Relaxed structures from a DFT study of Cu substituting for Ru at the coincidence interface of RuAl(110) with N-terminated TiN(111)

They can include metastable forms and reference structures, such as a clean host or a free molecule. Learned potentials proposed many of the starting structures, and made any amorphous part.

A periodic cell (Al78CuN84Ru77Ti63), relaxed in r2SCAN with the first 68 atoms held:
303
Lattice="-2.9827 8.4365 0 -17.8964 -4.2182 0 0.0428 -0.6317 20.9972" pbc="T T T"
Ti -6.276 -0.769 17.341
Ti -1.321 0.802 17.264
Ti -15.205 1.019 17.34
Ti -4.257 1.421 17.283
Ti -18.213 1.636 17.342
Ti -11.225 5.445 17.327
Ti -3.301 6.458 17.33
Ti -16.229 -4.036 17.393
Ti -11.24 -2.417 17.398
Ti -17.233 -1.185 17.447
Ti -9.238 -0.168 17.371
Ti -12.188 0.432 17.402
Ti -7.21 2.055 17.411
Ti -16.2 3.789 17.416
Ti -5.223 4.242 17.444
Ti -8.235 4.855 17.353
Ti -6.272 7.06 17.384
Ti -14.247 -1.791 17.511
Ti -10.185 2.658 17.452
Ti -13.209 3.204 17.458
Ti -2.273 3.633 17.485
N -17.883 -4.485 18.329
N -19.894 1.172 18.316
N -3.921 3.05 18.325
N -17.866 3.3 18.32
N -6.909 3.782 18.322
N -18.877 -1.853 18.401
N -2.942 0.342 18.428
N -14.887 2.618 18.404
N -9.933 4.431 18.433
N -4.916 5.973 18.383
N -15.898 -2.361 18.492
N -10.828 -0.698 18.526
N -16.986 0.495 18.493
N -5.899 0.877 18.505
N -8.864 1.602 18.53
N -11.845 2.06 18.506
N -12.892 4.904 18.521
N -12.853 -2.908 18.565
N -7.933 -1.406 18.616
N -13.88 -0.031 18.613
N -7.905 6.545 18.618
Ru -12.301 -0.96 19.931
Ru -15.267 -0.964 19.99
Ru -9.402 -0.799 20.03
Ru -6.415 -0.804 19.986
Al -1.974 1.276 20.005
Ru -18.279 -0.886 20.083
Ru -3.489 -0.833 20.1
Al -13.861 1.266 20.127
Ru -9.4 3.31 20.069
Ru -12.399 3.364 20.076
Al -10.833 5.459 20.068
Al -16.813 -3.007 20.161
Al -10.811 -3.02 20.215
Al -19.839 1.221 20.199
Al -16.813 1.253 20.227
Al -10.934 1.277 20.153
Al -7.927 1.266 20.227
Al -4.974 1.277 20.187
Ru -18.278 3.332 20.22
Ru -3.528 3.348 20.229
Ru -15.349 3.351 20.187
Ru -6.46 3.392 20.171
Al -7.901 5.463 20.235
Al -4.966 5.511 20.235
Ru -3.383 7.598 20.181
Al -13.825 -3.034 20.267
Ru -18.412 -2.356 1.166
Ru -15.412 -2.358 1.22
Ru -12.384 -2.336 1.23
Al -16.874 -0.253 1.247
Al -13.91 -0.258 1.248
Ru -15.365 1.836 1.183
Ru -12.414 1.834 1.159
Ru -9.451 1.832 1.21
Ru -18.372 1.866 1.207
Ru -6.462 1.864 1.218
Ru -3.458 1.894 1.179
Al -13.865 3.972 1.25
Al -10.923 3.965 1.209
Ru -12.387 6.112 1.185
Ru -9.464 6.094 1.155
Ru -6.482 6.093 1.246
Ru -3.48 6.082 1.21
Al -10.934 -0.245 1.268
Al -7.918 -0.24 1.28
Al -4.97 -0.231 1.27
Al -2.029 -0.239 1.257
Al -19.901 3.971 1.306
Al -16.863 3.973 1.321
Al -7.982 3.971 1.277
Al -4.992 3.986 1.346
Al -1.935 3.985 1.265
Al -16.918 -2.355 3.326
Al -13.899 -2.357 3.345
Al -10.903 -2.358 3.341
Ru -15.403 -0.247 3.345
Ru -12.42 -0.247 3.349
Al -19.877 1.873 3.337
Al -16.883 1.868 3.329
Al -13.901 1.86 3.326
Al -10.943 1.856 3.334
Al -7.941 1.86 3.339
Al -4.949 1.871 3.335
Al -1.993 1.87 3.325
Ru -12.407 3.966 3.326
Ru -9.455 3.967 3.337
Al -10.922 6.08 3.329
Al -7.974 6.08 3.332
Al -4.967 6.082 3.342
Ru -18.381 -0.243 3.351
Ru -9.433 -0.249 3.364
Ru -6.45 -0.243 3.352
Ru -3.481 -0.238 3.353
Ru -18.383 3.98 3.37
Ru -15.377 3.971 3.36
Ru -6.473 3.969 3.376
Ru -3.46 3.974 3.367
Ru -3.494 8.199 3.353
Ru -15.402 -2.352 5.433
Ru -9.43 -2.363 5.447
Ru -18.411 -2.348 5.444
Ru -9.421 1.867 5.423
Ru -9.445 6.077 5.448
Ru -6.463 6.084 5.44
Ru -12.398 -2.354 5.452
Al -16.903 -0.242 5.474
Al -13.911 -0.248 5.474
Al -10.93 -0.243 5.466
Al -7.921 -0.246 5.471
Al -4.971 -0.246 5.469
Al -2.009 -0.24 5.46
Ru -18.388 1.872 5.453
Ru -15.404 1.867 5.453
Ru -12.437 1.865 5.461
Ru -6.437 1.867 5.462
Ru -3.485 1.872 5.476
Al -19.89 3.983 5.454
Al -16.869 3.981 5.477
Al -13.898 3.97 5.488
Al -10.945 3.961 5.474
Al -7.956 3.974 5.466
Al -4.954 3.98 5.47
Al -1.99 3.981 5.476
Ru -3.477 6.088 5.452
Al -16.929 -2.344 7.477
Al -13.879 -2.343 7.501
Al -19.884 1.884 7.547
Al -16.928 1.881 7.538
Al -10.894 1.857 7.457
Al -7.9 1.861 7.512
Al -10.924 6.062 7.533
Al -7.976 6.069 7.522
Al -4.958 6.084 7.535
Al -10.879 -2.363 7.551
Ru -9.409 -0.257 7.555
Ru -6.422 -0.265 7.639
Ru -3.506 -0.277 7.61
Ru -0.529 -0.258 7.565
Ru -18.429 -0.213 7.612
Ru -15.42 -0.232 7.603
Ru -12.41 -0.217 7.635
Al -13.955 1.862 7.564
Al -4.968 1.87 7.588
Al -2.028 1.867 7.552
Ru -18.384 3.989 7.573
Ru -15.379 3.968 7.643
Ru -9.436 3.963 7.597
Ru -6.437 4.003 7.589
Ru -3.479 4.005 7.637
Ru -12.431 3.926 7.681
Cu -12.278 1.823 9.534
Al -19.929 4.024 9.525
Ru -18.401 -2.359 9.608
Ru -12.461 -2.4 9.629
Ru -15.474 -2.345 9.572
Al -16.95 -0.275 9.577
Al -13.922 -0.268 9.605
Al -10.863 -0.338 9.563
Al -7.935 -0.269 9.556
Al -2.057 -0.209 9.576
Ru -9.354 1.802 9.611
Al -10.87 3.921 9.634
Al -7.91 3.939 9.569
Al -4.913 3.925 9.644
Al -16.949 3.999 9.628
Ru -9.367 -2.402 9.705
Al -5.01 -0.252 9.726
Ru -3.453 1.842 9.719
Ru -15.554 1.86 9.714
Ru -6.441 1.889 9.717
Al -1.993 3.942 9.664
Ru -18.501 1.955 9.778
Al -13.902 3.925 9.794
Ru -9.425 6.006 9.812
Ru -6.441 6.005 9.766
Ru -3.546 6.166 9.868
N -7.943 -1.34 11.178
N -0.004 -0.324 11.236
N -1.959 5.238 11.177
N -7.912 6.612 11.182
N -2.952 0.3 11.274
N -16.734 0.493 11.307
N -3.993 3.147 11.293
N -17.836 3.338 11.3
N -6.976 3.601 11.264
N -9.945 4.327 11.295
N -5.018 5.902 11.271
N -18.847 -1.631 11.395
N -10.931 -0.744 11.414
N -5.914 0.772 11.367
N -11.925 2.149 11.424
N -14.816 2.815 11.364
N -12.887 4.857 11.359
N -12.868 -2.964 11.477
N -15.868 -2.315 11.477
N -13.841 -0.148 11.473
N -8.946 1.424 11.474
Ti -2.628 2.001 12.335
Ti -5.654 2.545 12.342
Ti -19.483 2.778 12.284
Ti -14.524 -3.418 12.403
Ti -17.533 -2.804 12.381
Ti -9.568 -1.854 12.42
Ti -7.609 0.351 12.435
Ti -10.623 0.972 12.356
Ti -13.54 1.574 12.363
Ti -16.486 2.171 12.356
Ti -8.629 3.147 12.38
Ti -3.643 4.773 12.393
Ti -6.6 5.373 12.429
Ti -4.6 7.622 12.396
Ti -12.538 -1.249 12.465
Ti -15.517 -0.65 12.452
Ti -4.618 -0.24 12.469
Ti -18.523 -0.03 12.453
Ti -11.587 3.781 12.508
Ti -14.514 4.4 12.52
Ti -9.567 5.975 12.457
N -1.312 0.844 13.638
N -18.186 1.663 13.629
N -2.292 3.66 13.646
N -5.277 4.229 13.636
N -8.252 4.835 13.65
N -3.285 6.454 13.606
N -6.276 7.036 13.641
N -16.218 -4.016 13.667
N -11.218 -2.378 13.742
N -14.204 -1.804 13.741
N -17.194 -1.175 13.689
N -6.278 -0.794 13.685
N -9.251 -0.188 13.716
N -12.22 0.43 13.739
N -15.195 1.046 13.698
N -4.284 1.443 13.654
N -7.261 2.021 13.678
N -10.238 2.627 13.71
N -13.206 3.227 13.739
N -16.194 3.835 13.728
N -11.227 5.463 13.692
Ti -17.865 -4.544 14.816
Ti -2.969 0.262 14.841
Ti -15.88 -2.308 14.931
Ti -18.876 -1.709 14.867
Ti -7.908 -1.324 14.903
Ti -10.866 -0.723 14.931
Ti -13.875 -0.134 14.945
Ti -16.862 0.495 14.895
Ti -5.947 0.88 14.887
Ti -19.863 1.119 14.858
Ti -8.913 1.497 14.927
Ti -11.896 2.098 14.941
Ti -14.858 2.703 14.93
Ti -3.942 3.11 14.857
Ti -17.855 3.292 14.861
Ti -6.93 3.708 14.869
Ti -9.895 4.329 14.906
Ti -12.876 4.939 14.947
Ti -4.981 5.929 14.866
Ti -7.937 6.53 14.89
Ti -12.889 -2.908 14.976
N -1.641 -0.852 16.046
N -14.532 -3.434 16.127
N -17.535 -2.85 16.061
N -4.616 -0.257 16.103
N -18.536 -0.058 16.098
N -7.591 0.37 16.145
N -2.63 1.979 16.051
N -16.54 2.165 16.105
N -5.605 2.58 16.08
N -19.527 2.793 16.051
N -8.582 3.184 16.115
N -11.556 3.765 16.14
N -3.618 4.778 16.056
N -6.594 5.396 16.08
N -9.567 6.002 16.11
N -9.566 -1.83 16.153
N -12.554 -1.251 16.19
N -15.546 -0.677 16.168
N -10.563 0.976 16.16
N -13.546 1.547 16.15
N -14.528 4.362 16.158

A periodic cell (Al78CuN84Ru77Ti63), relaxed in r2SCAN with the first 68 atoms held:
303
Lattice="-2.9827 8.4365 0 -17.8964 -4.2182 0 0.0428 -0.6317 20.9972" pbc="T T T"
Ti -6.276 -0.769 17.341
Ti -1.321 0.802 17.264
Ti -15.205 1.019 17.34
Ti -4.257 1.421 17.283
Ti -18.213 1.636 17.342
Ti -11.225 5.445 17.327
Ti -3.301 6.458 17.33
Ti -16.229 -4.036 17.393
Ti -11.24 -2.417 17.398
Ti -17.233 -1.185 17.447
Ti -9.238 -0.168 17.371
Ti -12.188 0.432 17.402
Ti -7.21 2.055 17.411
Ti -16.2 3.789 17.416
Ti -5.223 4.242 17.444
Ti -8.235 4.855 17.353
Ti -6.272 7.06 17.384
Ti -14.247 -1.791 17.511
Ti -10.185 2.658 17.452
Ti -13.209 3.204 17.458
Ti -2.273 3.633 17.485
N -17.883 -4.485 18.329
N -19.894 1.172 18.316
N -3.921 3.05 18.325
N -17.866 3.3 18.32
N -6.909 3.782 18.322
N -18.877 -1.853 18.401
N -2.942 0.342 18.428
N -14.887 2.618 18.404
N -9.933 4.431 18.433
N -4.916 5.973 18.383
N -15.898 -2.361 18.492
N -10.828 -0.698 18.526
N -16.986 0.495 18.493
N -5.899 0.877 18.505
N -8.864 1.602 18.53
N -11.845 2.06 18.506
N -12.892 4.904 18.521
N -12.853 -2.908 18.565
N -7.933 -1.406 18.616
N -13.88 -0.031 18.613
N -7.905 6.545 18.618
Ru -12.301 -0.96 19.931
Ru -15.267 -0.964 19.99
Ru -9.402 -0.799 20.03
Ru -6.415 -0.804 19.986
Al -1.974 1.276 20.005
Ru -18.279 -0.886 20.083
Ru -3.489 -0.833 20.1
Al -13.861 1.266 20.127
Ru -9.4 3.31 20.069
Ru -12.399 3.364 20.076
Al -10.833 5.459 20.068
Al -16.813 -3.007 20.161
Al -10.811 -3.02 20.215
Al -19.839 1.221 20.199
Al -16.813 1.253 20.227
Al -10.934 1.277 20.153
Al -7.927 1.266 20.227
Al -4.974 1.277 20.187
Ru -18.278 3.332 20.22
Ru -3.528 3.348 20.229
Ru -15.349 3.351 20.187
Ru -6.46 3.392 20.171
Al -7.901 5.463 20.235
Al -4.966 5.511 20.235
Ru -3.383 7.598 20.181
Al -13.825 -3.034 20.267
Ru -18.412 -2.357 1.165
Ru -15.41 -2.359 1.219
Ru -12.382 -2.337 1.229
Al -16.873 -0.255 1.249
Ru -15.365 1.833 1.182
Ru -12.413 1.833 1.159
Ru -9.449 1.832 1.209
Ru -18.371 1.865 1.207
Ru -6.461 1.863 1.219
Ru -3.458 1.892 1.18
Al -10.921 3.964 1.209
Ru -12.386 6.109 1.186
Ru -9.463 6.095 1.154
Ru -6.479 6.092 1.246
Ru -3.479 6.081 1.211
Al -13.909 -0.261 1.25
Al -10.932 -0.246 1.267
Al -7.916 -0.241 1.28
Al -4.968 -0.232 1.272
Al -2.027 -0.241 1.26
Al -19.9 3.969 1.308
Al -16.861 3.971 1.321
Al -13.867 3.97 1.25
Al -7.98 3.971 1.276
Al -4.99 3.984 1.346
Al -1.935 3.984 1.266
Al -16.919 -2.356 3.318
Al -13.894 -2.36 3.342
Al -10.902 -2.362 3.338
Ru -15.401 -0.25 3.347
Al -19.872 1.869 3.34
Al -16.881 1.864 3.331
Al -13.901 1.856 3.323
Al -10.938 1.855 3.333
Al -7.939 1.86 3.344
Al -4.948 1.869 3.338
Al -1.992 1.866 3.325
Ru -12.406 3.961 3.327
Ru -9.451 3.965 3.333
Al -10.919 6.077 3.326
Al -7.971 6.078 3.33
Al -4.963 6.08 3.344
Ru -12.413 -0.252 3.35
Ru -9.43 -0.252 3.365
Ru -18.381 -0.246 3.352
Ru -6.45 -0.245 3.354
Ru -3.479 -0.241 3.356
Ru -18.38 3.977 3.373
Ru -15.378 3.967 3.359
Ru -6.468 3.968 3.376
Ru -3.458 3.972 3.369
Ru -3.489 8.196 3.358
Ru -18.408 -2.355 5.44
Ru -15.41 -2.364 5.419
Ru -9.423 -2.367 5.441
Ru -12.433 1.85 5.44
Ru -9.423 1.86 5.431
Ru -9.438 6.074 5.445
Ru -6.461 6.082 5.44
Ru -12.393 -2.37 5.463
Al -13.909 -0.262 5.471
Al -10.927 -0.253 5.471
Al -16.9 -0.247 5.475
Al -7.92 -0.248 5.476
Al -4.97 -0.247 5.473
Al -2.006 -0.245 5.463
Ru -18.38 1.864 5.46
Ru -15.398 1.856 5.452
Ru -6.438 1.865 5.469
Ru -3.482 1.869 5.478
Al -19.879 3.972 5.467
Al -16.866 3.969 5.486
Al -13.896 3.962 5.485
Al -10.941 3.956 5.467
Al -7.951 3.969 5.459
Al -4.951 3.977 5.472
Al -1.986 3.976 5.478
Ru -3.471 6.084 5.455
Al -16.927 -2.358 7.467
Al -13.911 -2.364 7.458
Al -10.868 -2.373 7.542
Al -10.908 1.837 7.462
Al -7.907 1.858 7.525
Al -10.916 6.061 7.518
Al -7.972 6.073 7.522
Al -4.958 6.078 7.535
Ru -15.415 -0.252 7.602
Ru -12.415 -0.288 7.638
Ru -9.412 -0.267 7.567
Ru -6.423 -0.263 7.645
Ru -3.501 -0.277 7.613
Ru -0.524 -0.27 7.57
Ru -18.421 -0.215 7.615
Al -13.948 1.847 7.551
Al -19.872 1.878 7.554
Al -16.905 1.875 7.553
Al -4.965 1.869 7.593
Al -2.017 1.862 7.55
Ru -12.428 3.939 7.624
Ru -18.367 3.976 7.599
Ru -9.423 3.966 7.583
Ru -6.438 3.999 7.59
Ru -3.472 4.001 7.639
Ru -15.371 3.988 7.693
Cu -12.484 -2.375 9.544
Al -19.919 4.011 9.53
Ru -18.384 -2.367 9.605
Ru -15.478 -2.344 9.562
Al -16.938 -0.262 9.57
Al -10.871 -0.31 9.593
Al -7.935 -0.254 9.564
Al -13.921 -0.188 9.608
Al -2.05 -0.211 9.579
Ru -12.307 1.849 9.587
Ru -9.378 1.811 9.627
Al -10.861 3.914 9.61
Al -7.913 3.938 9.57
Al -4.908 3.925 9.64
Ru -9.341 -2.407 9.689
Al -5.006 -0.254 9.727
Ru -3.434 1.842 9.718
Ru -15.489 1.87 9.732
Ru -6.437 1.894 9.729
Al -1.981 3.936 9.668
Al -16.923 4 9.677
Ru -18.476 1.945 9.806
Al -13.846 3.895 9.803
Ru -9.434 6.011 9.808
Ru -6.441 6.003 9.767
Ru -3.55 6.159 9.863
N -7.935 -1.332 11.183
N -0.004 -0.322 11.233
N -1.964 5.239 11.181
N -7.914 6.612 11.178
N -2.95 0.301 11.274
N -16.745 0.496 11.3
N -3.996 3.144 11.29
N -17.842 3.346 11.308
N -6.979 3.604 11.268
N -9.946 4.334 11.292
N -12.934 4.873 11.348
N -5.015 5.904 11.271
N -12.865 -2.945 11.406
N -18.847 -1.63 11.392
N -10.911 -0.742 11.438
N -5.908 0.776 11.365
N -14.862 2.842 11.396
N -15.862 -2.311 11.465
N -13.837 -0.184 11.477
N -8.929 1.43 11.478
N -11.923 2.164 11.485
Ti -13.571 1.576 12.322
Ti -2.629 2.002 12.336
Ti -5.654 2.549 12.346
Ti -19.489 2.779 12.294
Ti -14.518 -3.413 12.385
Ti -17.535 -2.8 12.38
Ti -9.577 -1.851 12.4
Ti -12.537 -1.273 12.433
Ti -7.608 0.355 12.445
Ti -10.614 0.979 12.363
Ti -16.505 2.166 12.367
Ti -8.631 3.158 12.386
Ti -3.65 4.774 12.393
Ti -6.601 5.373 12.427
Ti -4.598 7.624 12.396
Ti -15.521 -0.652 12.456
Ti -4.617 -0.238 12.468
Ti -18.531 -0.031 12.453
Ti -11.592 3.792 12.516
Ti -14.538 4.405 12.528
Ti -9.567 5.977 12.457
N -1.311 0.845 13.638
N -18.192 1.663 13.631
N -2.293 3.66 13.646
N -5.277 4.231 13.637
N -3.287 6.456 13.607
N -6.274 7.037 13.641
N -16.214 -4.009 13.664
N -11.222 -2.376 13.744
N -14.204 -1.804 13.736
N -17.194 -1.175 13.688
N -6.277 -0.793 13.686
N -9.248 -0.188 13.718
N -12.224 0.426 13.737
N -15.199 1.046 13.695
N -4.284 1.443 13.656
N -7.26 2.025 13.683
N -10.239 2.634 13.717
N -13.215 3.233 13.742
N -16.203 3.844 13.724
N -8.251 4.838 13.652
N -11.232 5.47 13.689
Ti -17.862 -4.541 14.815
Ti -2.967 0.264 14.841
Ti -15.881 -2.304 14.933
Ti -18.875 -1.708 14.866
Ti -7.905 -1.323 14.91
Ti -10.865 -0.72 14.929
Ti -13.871 -0.126 14.935
Ti -16.868 0.496 14.897
Ti -5.948 0.879 14.889
Ti -19.862 1.121 14.857
Ti -8.912 1.5 14.932
Ti -11.904 2.103 14.938
Ti -14.861 2.703 14.928
Ti -3.941 3.111 14.857
Ti -17.857 3.298 14.862
Ti -6.928 3.71 14.869
Ti -9.897 4.331 14.907
Ti -4.98 5.93 14.867
Ti -7.939 6.531 14.889
Ti -12.894 -2.898 14.971
Ti -12.874 4.945 14.952
N -1.641 -0.851 16.046
N -14.533 -3.431 16.126
N -17.535 -2.848 16.06
N -4.615 -0.257 16.103
N -18.536 -0.058 16.1
N -7.592 0.373 16.146
N -13.547 1.548 16.148
N -2.63 1.98 16.051
N -16.541 2.166 16.106
N -5.604 2.581 16.081
N -19.528 2.795 16.052
N -8.582 3.186 16.117
N -11.558 3.767 16.14
N -3.619 4.779 16.056
N -6.593 5.397 16.08
N -9.565 6.002 16.113
N -9.569 -1.828 16.154
N -12.555 -1.248 16.188
N -15.545 -0.675 16.166
N -10.565 0.979 16.159
N -14.53 4.365 16.155

A periodic cell (Al78CuN84Ru77Ti63), relaxed in r2SCAN with the first 68 atoms held:
303
Lattice="-2.9827 8.4365 0 -17.8964 -4.2182 0 0.0428 -0.6317 20.9972" pbc="T T T"
Ti -6.276 -0.769 17.341
Ti -1.321 0.802 17.264
Ti -15.205 1.019 17.34
Ti -4.257 1.421 17.283
Ti -18.213 1.636 17.342
Ti -11.225 5.445 17.327
Ti -3.301 6.458 17.33
Ti -16.229 -4.036 17.393
Ti -11.24 -2.417 17.398
Ti -17.233 -1.185 17.447
Ti -9.238 -0.168 17.371
Ti -12.188 0.432 17.402
Ti -7.21 2.055 17.411
Ti -16.2 3.789 17.416
Ti -5.223 4.242 17.444
Ti -8.235 4.855 17.353
Ti -6.272 7.06 17.384
Ti -14.247 -1.791 17.511
Ti -10.185 2.658 17.452
Ti -13.209 3.204 17.458
Ti -2.273 3.633 17.485
N -17.883 -4.485 18.329
N -19.894 1.172 18.316
N -3.921 3.05 18.325
N -17.866 3.3 18.32
N -6.909 3.782 18.322
N -18.877 -1.853 18.401
N -2.942 0.342 18.428
N -14.887 2.618 18.404
N -9.933 4.431 18.433
N -4.916 5.973 18.383
N -15.898 -2.361 18.492
N -10.828 -0.698 18.526
N -16.986 0.495 18.493
N -5.899 0.877 18.505
N -8.864 1.602 18.53
N -11.845 2.06 18.506
N -12.892 4.904 18.521
N -12.853 -2.908 18.565
N -7.933 -1.406 18.616
N -13.88 -0.031 18.613
N -7.905 6.545 18.618
Ru -12.301 -0.96 19.931
Ru -15.267 -0.964 19.99
Ru -9.402 -0.799 20.03
Ru -6.415 -0.804 19.986
Al -1.974 1.276 20.005
Ru -18.279 -0.886 20.083
Ru -3.489 -0.833 20.1
Al -13.861 1.266 20.127
Ru -9.4 3.31 20.069
Ru -12.399 3.364 20.076
Al -10.833 5.459 20.068
Al -16.813 -3.007 20.161
Al -10.811 -3.02 20.215
Al -19.839 1.221 20.199
Al -16.813 1.253 20.227
Al -10.934 1.277 20.153
Al -7.927 1.266 20.227
Al -4.974 1.277 20.187
Ru -18.278 3.332 20.22
Ru -3.528 3.348 20.229
Ru -15.349 3.351 20.187
Ru -6.46 3.392 20.171
Al -7.901 5.463 20.235
Al -4.966 5.511 20.235
Ru -3.383 7.598 20.181
Al -13.825 -3.034 20.267
Ru -18.409 -2.359 1.169
Ru -15.411 -2.363 1.219
Ru -12.383 -2.34 1.231
Al -16.874 -0.257 1.249
Al -13.911 -0.263 1.247
Ru -15.365 1.832 1.181
Ru -12.413 1.83 1.158
Ru -9.448 1.831 1.208
Ru -18.371 1.862 1.206
Ru -6.459 1.861 1.219
Ru -3.456 1.892 1.18
Al -13.866 3.969 1.247
Al -10.92 3.963 1.206
Ru -12.386 6.109 1.186
Ru -9.462 6.093 1.154
Ru -6.478 6.091 1.247
Ru -3.478 6.079 1.212
Al -10.932 -0.248 1.265
Al -7.914 -0.242 1.277
Al -4.965 -0.233 1.272
Al -2.025 -0.242 1.261
Al -19.899 3.967 1.31
Al -16.864 3.969 1.321
Al -7.978 3.969 1.276
Al -4.988 3.983 1.347
Al -1.932 3.981 1.269
Al -16.91 -2.362 3.331
Al -13.902 -2.365 3.345
Al -10.902 -2.364 3.339
Ru -15.4 -0.255 3.343
Ru -12.418 -0.254 3.349
Al -19.867 1.864 3.343
Al -16.883 1.859 3.329
Al -13.903 1.853 3.322
Al -10.936 1.852 3.328
Al -7.936 1.857 3.34
Al -4.945 1.865 3.339
Al -1.99 1.862 3.324
Ru -12.405 3.96 3.32
Ru -9.45 3.963 3.33
Al -10.917 6.075 3.326
Al -7.969 6.074 3.33
Al -4.96 6.075 3.346
Ru -18.377 -0.252 3.357
Ru -9.427 -0.254 3.359
Ru -6.446 -0.248 3.352
Ru -3.476 -0.245 3.357
Ru -18.381 3.972 3.374
Ru -15.378 3.964 3.358
Ru -6.465 3.964 3.376
Ru -3.455 3.966 3.371
Ru -3.486 8.19 3.361
Ru -18.409 -2.365 5.441
Ru -12.399 -2.37 5.447
Ru -9.424 -2.371 5.442
Ru -15.404 1.852 5.449
Ru -12.431 1.855 5.432
Ru -9.418 1.858 5.423
Ru -9.438 6.071 5.447
Ru -6.459 6.075 5.441
Ru -15.398 -2.372 5.457
Al -16.898 -0.261 5.481
Al -13.912 -0.263 5.469
Al -10.924 -0.254 5.458
Al -7.915 -0.252 5.468
Al -4.967 -0.252 5.473
Al -2.001 -0.256 5.469
Ru -18.374 1.854 5.463
Ru -6.435 1.86 5.467
Ru -3.476 1.862 5.479
Al -19.875 3.964 5.468
Al -16.869 3.963 5.485
Al -13.898 3.959 5.475
Al -10.939 3.956 5.46
Al -7.949 3.965 5.458
Al -4.946 3.97 5.474
Al -1.979 3.97 5.486
Ru -3.465 6.074 5.456
Al -16.93 -2.367 7.464
Al -13.892 -2.36 7.508
Al -10.877 -2.369 7.535
Al -13.962 1.844 7.538
Al -10.894 1.839 7.452
Al -7.904 1.854 7.524
Al -10.916 6.057 7.527
Al -7.973 6.065 7.524
Al -4.953 6.067 7.533
Ru -15.413 -0.268 7.627
Ru -12.409 -0.255 7.595
Ru -9.406 -0.266 7.551
Ru -6.421 -0.269 7.643
Ru -3.5 -0.287 7.614
Ru -0.513 -0.284 7.576
Ru -18.409 -0.235 7.631
Al -2.009 1.848 7.553
Al -19.856 1.86 7.556
Al -16.902 1.86 7.564
Al -4.959 1.86 7.589
Ru -12.428 3.931 7.62
Ru -18.369 3.975 7.632
Ru -15.375 3.97 7.634
Ru -9.425 3.961 7.579
Ru -6.434 3.992 7.59
Ru -3.462 3.989 7.643
Cu -15.469 -2.351 9.527
Al -19.909 3.967 9.534
Ru -18.36 -2.408 9.61
Ru -12.46 -2.391 9.609
Al -16.921 -0.278 9.578
Al -10.874 -0.315 9.567
Al -7.94 -0.267 9.558
Al -13.901 -0.213 9.598
Al -2.052 -0.239 9.581
Ru -9.379 1.804 9.625
Ru -12.314 1.857 9.563
Al -10.864 3.922 9.612
Al -7.916 3.923 9.566
Al -4.9 3.907 9.637
Ru -9.376 -2.411 9.681
Al -5.005 -0.264 9.728
Ru -3.427 1.828 9.713
Ru -15.462 1.866 9.729
Ru -6.427 1.883 9.722
Al -1.958 3.907 9.688
Al -16.9 3.983 9.662
Ru -18.458 1.927 9.836
Al -13.877 3.929 9.79
Ru -9.433 6.002 9.812
Ru -6.439 5.984 9.767
Ru -3.546 6.129 9.857
N -17.89 -4.504 11.224
N -7.939 -1.341 11.178
N -1.971 5.241 11.185
N -7.907 6.618 11.175
N -2.944 0.303 11.272
N -16.738 0.494 11.294
N -3.994 3.141 11.291
N -17.837 3.374 11.299
N -6.976 3.606 11.264
N -9.945 4.331 11.293
N -5.01 5.917 11.269
N -15.848 -2.299 11.443
N -18.845 -1.612 11.376
N -10.934 -0.759 11.423
N -5.912 0.775 11.371
N -14.868 2.848 11.402
N -12.903 4.865 11.366
N -12.903 -2.968 11.457
N -13.864 -0.193 11.473
N -8.936 1.427 11.477
N -11.925 2.159 11.469
Ti -17.518 -2.782 12.344
Ti -13.577 1.576 12.299
Ti -2.633 2.004 12.336
Ti -5.655 2.549 12.344
Ti -19.49 2.785 12.29
Ti -14.543 -3.406 12.438
Ti -9.575 -1.849 12.405
Ti -7.608 0.354 12.439
Ti -10.623 0.969 12.353
Ti -16.513 2.176 12.351
Ti -8.631 3.154 12.384
Ti -3.65 4.779 12.392
Ti -6.6 5.376 12.426
Ti -4.604 7.63 12.406
Ti -12.552 -1.254 12.456
Ti -15.532 -0.655 12.471
Ti -4.616 -0.237 12.468
Ti -18.538 -0.025 12.46
Ti -11.59 3.789 12.513
Ti -14.53 4.41 12.531
Ti -9.569 5.976 12.457
N -1.304 0.854 13.634
N -18.193 1.671 13.623
N -2.295 3.663 13.645
N -5.277 4.233 13.635
N -8.251 4.837 13.65
N -3.285 6.461 13.602
N -6.273 7.039 13.64
N -16.225 -4.006 13.664
N -11.222 -2.374 13.747
N -14.212 -1.799 13.746
N -17.198 -1.172 13.685
N -6.277 -0.793 13.684
N -9.249 -0.189 13.715
N -12.227 0.43 13.736
N -15.202 1.052 13.696
N -4.282 1.444 13.655
N -7.261 2.023 13.68
N -10.239 2.629 13.715
N -13.214 3.229 13.741
N -16.205 3.842 13.735
N -11.229 5.467 13.691
Ti -17.863 -4.537 14.815
Ti -2.967 0.265 14.84
Ti -15.886 -2.3 14.933
Ti -18.874 -1.709 14.864
Ti -7.906 -1.324 14.908
Ti -10.862 -0.721 14.928
Ti -13.872 -0.13 14.939
Ti -16.873 0.503 14.897
Ti -5.945 0.88 14.887
Ti -19.864 1.124 14.856
Ti -8.914 1.498 14.928
Ti -11.902 2.098 14.938
Ti -14.868 2.703 14.922
Ti -3.939 3.115 14.855
Ti -17.855 3.289 14.873
Ti -6.929 3.711 14.868
Ti -9.895 4.329 14.908
Ti -4.977 5.933 14.864
Ti -7.932 6.533 14.885
Ti -12.891 -2.901 14.982
Ti -12.874 4.946 14.952
N -1.641 -0.849 16.045
N -14.535 -3.431 16.128
N -17.538 -2.847 16.061
N -4.615 -0.257 16.103
N -18.537 -0.057 16.099
N -7.591 0.372 16.145
N -13.547 1.549 16.148
N -2.631 1.981 16.051
N -16.54 2.166 16.108
N -5.604 2.58 16.079
N -19.53 2.797 16.052
N -8.581 3.185 16.115
N -11.558 3.765 16.139
N -3.62 4.779 16.057
N -6.592 5.397 16.079
N -9.564 6.002 16.11
N -9.567 -1.829 16.154
N -12.556 -1.247 16.191
N -15.548 -0.672 16.168
N -10.565 0.978 16.158
N -14.528 4.364 16.156
